Relaxed crystal structures

Ni4GaGe3 (Cm), relaxed in r2SCAN:
{"group": "Cm", "cell": {"a": 11.599, "b": 3.822, "c": 4.865, "beta": 101.68}, "sites": [["Ni", "2a", 0, 0, 0], ["Ni", "2a", 0.0001, 0, 0.4988], ["Ni", "2a", 0.2037, 0, 0.3296], ["Ni", "2a", 0.7913, 0, 0.6685], ["Ga", "2a", 0.4253, 0, 0.7049], ["Ge", "2a", 0.1852, 0, 0.8255], ["Ge", "2a", 0.5683, 0, 0.2908], ["Ge", "2a", 0.8139, 0, 0.1757]]}

Pd4AlGe3 (Cm), relaxed in r2SCAN:
{"group": "Cm", "cell": {"a": 12.224, "b": 3.96, "c": 5.518, "beta": 102.85}, "sites": [["Pd", "2a", 0, 0, 0], ["Pd", "2a", -0.0044, 0, 0.5], ["Pd", "2a", 0.2212, 0, 0.318], ["Pd", "2a", 0.7792, 0, 0.6803], ["Al", "2a", 0.4177, 0, 0.7014], ["Ge", "2a", 0.1823, 0, 0.8379], ["Ge", "2a", 0.5765, 0, 0.3006], ["Ge", "2a", 0.8145, 0, 0.1586]]}

Pd4GaGe3 (Cm), relaxed in r2SCAN:
{"group": "Cm", "cell": {"a": 12.695, "b": 3.642, "c": 6.025, "beta": 109.74}, "sites": [["Pd", "2a", 0, 0, 0], ["Pd", "2a", -0.0304, 0, 0.4762], ["Pd", "2a", 0.2413, 0, 0.2859], ["Pd", "2a", 0.7549, 0, 0.6642], ["Ga", "2a", 0.4037, 0, 0.6971], ["Ge", "2a", 0.1578, 0, 0.8229], ["Ge", "2a", 0.5817, 0, 0.3091], ["Ge", "2a", 0.8157, 0, 0.0976]]}

Pt4AlGe3 (Cm), relaxed in r2SCAN:
{"group": "Cm", "cell": {"a": 13.301, "b": 3.762, "c": 5.661, "beta": 108.87}, "sites": [["Pt", "2a", 0, 0, 0], ["Pt", "2a", 0.0044, 0, 0.5083], ["Pt", "2a", 0.2463, 0, 0.309], ["Pt", "2a", 0.7619, 0, 0.6958], ["Al", "2a", 0.4122, 0, 0.6874], ["Ge", "2a", 0.1767, 0, 0.8492], ["Ge", "2a", 0.5961, 0, 0.3142], ["Ge", "2a", 0.832, 0, 0.1594]]}

Pt4AlGe3 (Pm), relaxed in r2SCAN:
{"group": "Pm", "cell": {"a": 5.694, "b": 3.682, "c": 6.161, "beta": 90.27}, "sites": [["Pt", "1a", 0, 0, 0.192], ["Pt", "1b", 0.4984, 0.5, 0.684], ["Pt", "1b", 0.0027, 0.5, 0.8029], ["Pt", "1a", 0.4988, 0, 0.3036], ["Al", "1a", 0.1856, 0, 0.5831], ["Ge", "1b", 0.3158, 0.5, 0.082], ["Ge", "1b", 0.8231, 0.5, 0.4169], ["Ge", "1a", 0.6849, 0, 0.9083]]}

Pd4GaGe3 (Pm), relaxed in r2SCAN:
{"group": "Pm", "cell": {"a": 5.792, "b": 3.461, "c": 6.372, "beta": 90.08}, "sites": [["Pd", "1a", 0.003, 0, 0.188], ["Pd", "1b", 0.4992, 0.5, 0.6886], ["Pd", "1b", 0.9956, 0.5, 0.8082], ["Pd", "1a", 0.5069, 0, 0.3038], ["Ga", "1a", 0.1882, 0, 0.5706], ["Ge", "1b", 0.3141, 0.5, 0.0705], ["Ge", "1b", 0.8203, 0.5, 0.4283], ["Ge", "1a", 0.6861, 0, 0.9226]]}
